Relaxed structures: C2/c LaNbO4(110) on R-3m YOF(0001)

2 cells of LaNbO4(110) on 5 of YOF(0001), with [1-10] along [10-10]; the film is strained by −1.8% and −4.4% in the plane and +3.2% along its normal. The learned potential PET-MAD placed the film on the substrate, for up to three pairs of terminations. DFT then relaxed up to 6 Å on each side of the interface, with the rest of the substrate held and the rest of the film rigid, and the same atoms of each slab alone.

The interface (30 F, 16 La, 16 Nb, 94 O and 30 Y atoms), relaxed in r2SCAN+rVV10:
186
Lattice="0 6.5576 0 -9.4651 -3.2788 0 0 0 51.84" pbc="T T F"
F -7.569 -2.182 6.557
F -9.463 1.097 6.557
F -5.676 1.097 6.557
F -1.891 1.097 6.557
F -3.784 4.375 6.557
Y -5.679 -1.093 7.619
Y -7.572 2.186 7.619
Y -3.786 2.186 7.619
Y 0 2.185 7.619
Y -1.893 5.464 7.619
O -9.464 -3.279 8.19
O -7.571 0 8.19
O -3.784 0 8.19
O -5.678 3.279 8.19
O -1.891 3.279 8.19
O -5.679 -1.092 9.875
O -7.572 2.186 9.875
O -3.786 2.186 9.875
O 0.001 2.186 9.875
O -1.893 5.465 9.875
Y -7.573 0.001 10.438
Y -3.787 0 10.438
Y -0.001 0 10.438
Y -5.68 3.279 10.438
Y -1.894 3.279 10.438
F -7.572 -2.186 11.497
F -5.679 1.093 11.497
F -1.893 1.093 11.497
F -3.786 4.372 11.497
F 0 4.372 11.497
F -7.572 0 12.854
F -3.786 0 12.854
F 0 0 12.854
F -5.679 3.279 12.854
F -1.893 3.279 12.854
Y -7.572 -2.186 13.9
Y -5.679 1.093 13.9
Y -1.893 1.093 13.9
Y -3.786 4.372 13.9
Y 0 4.372 13.9
O -5.679 -1.093 14.455
O -7.572 2.186 14.455
O -3.786 2.186 14.455
O 0 2.186 14.455
O -1.893 5.465 14.455
O -7.572 -2.186 16.172
O -5.679 1.093 16.172
O -1.893 1.093 16.172
O -3.786 4.372 16.172
O 0 4.372 16.172
Y -5.679 -1.093 16.728
Y -7.572 2.186 16.728
Y -3.786 2.186 16.728
Y 0 2.186 16.728
Y -1.893 5.465 16.728
F -7.572 0 17.774
F -3.786 0 17.774
F 0 0 17.774
F -5.679 3.279 17.774
F -1.893 3.279 17.774
F -9.443 -1.088 19.138
F -3.805 2.185 19.129
F -1.9 5.447 19.137
F -5.7 -1.092 19.153
F -7.551 2.198 19.152
Y -1.894 3.237 20.129
Y -7.516 0.009 20.226
Y -3.769 0.018 20.219
Y -0.027 0.042 20.183
Y -5.725 3.256 20.197
O -9.44 1.111 20.7
O -1.904 1.081 20.707
O -3.822 4.353 20.714
O -7.592 -2.166 20.805
O -5.637 1.094 20.797
O -1.874 3.222 22.331
O -7.518 0.032 22.52
O -3.708 -0.018 22.538
O -0.062 0.056 22.463
O -5.765 3.258 22.492
Y -3.801 4.294 22.88
Y -0.062 4.393 22.867
Y -7.599 -2.177 23.072
Y -5.612 1.111 23.169
Y -1.856 1.146 23.185
F -3.714 2.256 23.961
F -5.533 -1.108 24.139
F -9.386 -0.859 24.09
F -7.934 2.198 24.148
F -2.009 5.052 24.135
O -1.452 0.526 25.611
O -5.815 1.619 25.583
La -8.137 0.593 26.116
La -3.465 -1.013 26.173
O -8.042 -1.791 26.472
O -3.262 3.167 26.63
O -5.466 4.441 26.783
O -0.67 2.942 26.878
Nb -0.269 0.819 27.021
Nb -4.908 2.363 27.054
O -9.014 2.363 27.368
O -4.157 0.698 27.544
O -7.083 0.189 28.086
O -2.339 5.181 28.11
Nb -6.535 -1.608 28.309
Nb -1.804 3.387 28.365
O -5.946 2.759 28.637
O -1.187 1.203 28.681
O -7.98 -2.283 29.318
O -3.244 2.673 29.369
O -5.204 -1.242 29.547
O -0.486 3.741 29.634
La -3.243 0.256 29.734
La -8.009 1.878 29.68
La -9.438 -1.399 31.084
O -7.455 0.016 31.147
La -4.718 3.518 31.089
O -2.723 4.934 31.147
O -4.623 1.085 31.619
O -9.356 2.725 31.619
O -2.041 0.884 31.954
O -6.774 2.523 31.954
Nb -6.167 0.32 32.444
Nb -1.435 5.238 32.444
O -5.562 -1.404 32.706
O -0.829 3.515 32.706
O -8.397 -1.806 33.247
O -3.664 3.112 33.247
Nb -3.046 1.393 33.508
Nb -7.778 3.033 33.508
O -2.441 -0.81 33.999
O -7.174 0.829 33.999
O -4.592 0.626 34.328
O -9.325 2.265 34.328
O -1.755 1.696 34.803
O -6.487 3.335 34.803
La -9.221 -0.177 34.864
La -4.488 4.741 34.864
La -1.192 -0.178 36.235
La -5.925 1.461 36.235
O -8.653 -2.053 36.296
O -3.92 2.866 36.296
O -5.821 -0.983 36.767
O -1.088 3.935 36.767
O -7.972 0.455 37.103
O -3.239 5.373 37.103
Nb -7.365 -1.748 37.593
Nb -2.632 3.17 37.593
O -2.027 1.446 37.854
O -6.759 3.086 37.854
O -4.862 1.044 38.395
O -0.129 5.962 38.395
Nb -4.244 -0.675 38.657
Nb -8.976 0.965 38.657
O -8.371 -1.239 39.147
O -3.639 3.679 39.147
O -5.79 -1.442 39.477
O -1.058 3.476 39.477
O -2.953 -0.373 39.951
La -0.954 1.034 40.013
O -7.685 1.267 39.951
La -5.686 2.673 40.013
La -7.147 -0.613 41.376
La -2.415 4.305 41.376
O -5.15 0.822 41.451
O -0.417 5.741 41.451
O -2.361 1.886 41.833
O -7.093 3.525 41.833
O -9.2 -1.575 42.366
O -4.467 3.343 42.366
Nb -3.88 1.195 42.754
Nb -8.613 2.834 42.754
O -3.295 -0.595 42.989
O -8.027 1.045 42.989
O -6.253 -1.041 43.601
O -1.52 3.877 43.601
Nb -0.783 2.148 43.947
Nb -5.516 3.788 43.947
O -0.282 -0.004 44.235
O -5.015 1.635 44.235
O -2.403 1.381 44.582
O -7.136 3.02 44.582
La -7.034 0.652 44.944
La -2.302 5.57 44.944
O -9.119 -0.561 45.27
O -4.386 4.357 45.27

The strained slab of C2/c LaNbO4(110) alone (16 La, 16 Nb and 64 O atoms), relaxed in r2SCAN+rVV10:
96
Lattice="0 6.5576 0 -9.4651 -3.2788 0 0 0 33.6" pbc="T T F"
O -1.29 0.218 7.053
O -6.023 1.858 7.053
La -3.372 -1.02 7.407
La -8.104 0.62 7.407
O -8.002 -1.741 7.782
O -3.269 3.177 7.783
O -0.681 2.907 8.095
O -5.414 4.547 8.095
Nb -0.176 0.775 8.396
Nb -4.909 2.415 8.396
O -4.179 0.68 8.73
O -8.911 2.319 8.73
O -7.09 0.234 9.371
O -2.357 5.152 9.371
Nb -6.539 -1.57 9.589
Nb -1.807 3.348 9.589
O -1.225 1.209 9.979
O -5.957 2.848 9.979
O -8.062 -2.249 10.509
O -3.33 2.669 10.509
O -5.254 -1.187 10.878
O -0.521 3.732 10.878
La -3.276 0.25 10.97
La -8.009 1.889 10.97
La -9.458 -1.398 12.337
La -4.726 3.52 12.337
O -7.471 0.016 12.401
O -2.738 4.934 12.401
O -4.639 1.085 12.872
O -9.371 2.725 12.872
O -2.057 0.884 13.208
O -6.789 2.523 13.208
Nb -6.182 0.32 13.698
Nb -1.45 5.238 13.698
O -5.577 -1.404 13.959
O -0.845 3.514 13.959
O -8.412 -1.806 14.5
O -3.679 3.112 14.5
Nb -3.061 1.393 14.762
Nb -7.794 3.033 14.762
O -2.456 -0.811 15.252
O -7.189 0.829 15.252
O -4.608 0.626 15.582
O -9.34 2.265 15.582
La -9.236 -0.177 16.118
O -1.77 1.695 16.056
O -6.503 3.335 16.056
La -4.504 4.741 16.118
O -8.668 -2.053 17.549
La -1.208 -0.178 17.489
La -5.94 1.461 17.489
O -3.936 2.865 17.549
O -5.836 -0.983 18.021
O -1.104 3.935 18.021
O -7.987 0.455 18.356
O -3.254 5.373 18.356
Nb -7.38 -1.748 18.846
Nb -2.648 3.17 18.846
O -2.042 1.446 19.108
O -6.775 3.085 19.108
O -4.877 1.044 19.649
O -0.145 5.962 19.649
Nb -4.259 -0.675 19.91
Nb -8.991 0.964 19.91
O -8.387 -1.239 20.401
O -3.654 3.679 20.401
O -5.805 -1.443 20.73
O -1.073 3.476 20.73
O -2.968 -0.373 21.205
O -7.701 1.267 21.205
La -0.969 1.033 21.266
La -5.702 2.673 21.266
La -7.163 -0.614 22.63
La -2.43 4.305 22.63
O -5.165 0.822 22.704
O -0.433 5.741 22.704
O -2.376 1.885 23.087
O -7.109 3.525 23.087
O -9.215 -1.575 23.62
O -4.482 3.343 23.62
Nb -3.896 1.194 24.008
Nb -8.628 2.834 24.008
O -3.31 -0.595 24.242
O -8.043 1.044 24.242
O -6.268 -1.041 24.855
O -1.536 3.877 24.855
Nb -0.799 2.148 25.201
Nb -5.531 3.787 25.201
O -0.298 -0.005 25.488
O -5.03 1.635 25.488
O -2.419 1.38 25.836
O -7.151 3.02 25.836
La -7.05 0.652 26.197
La -2.317 5.57 26.197
O -9.134 -0.561 26.523
O -4.402 4.357 26.523
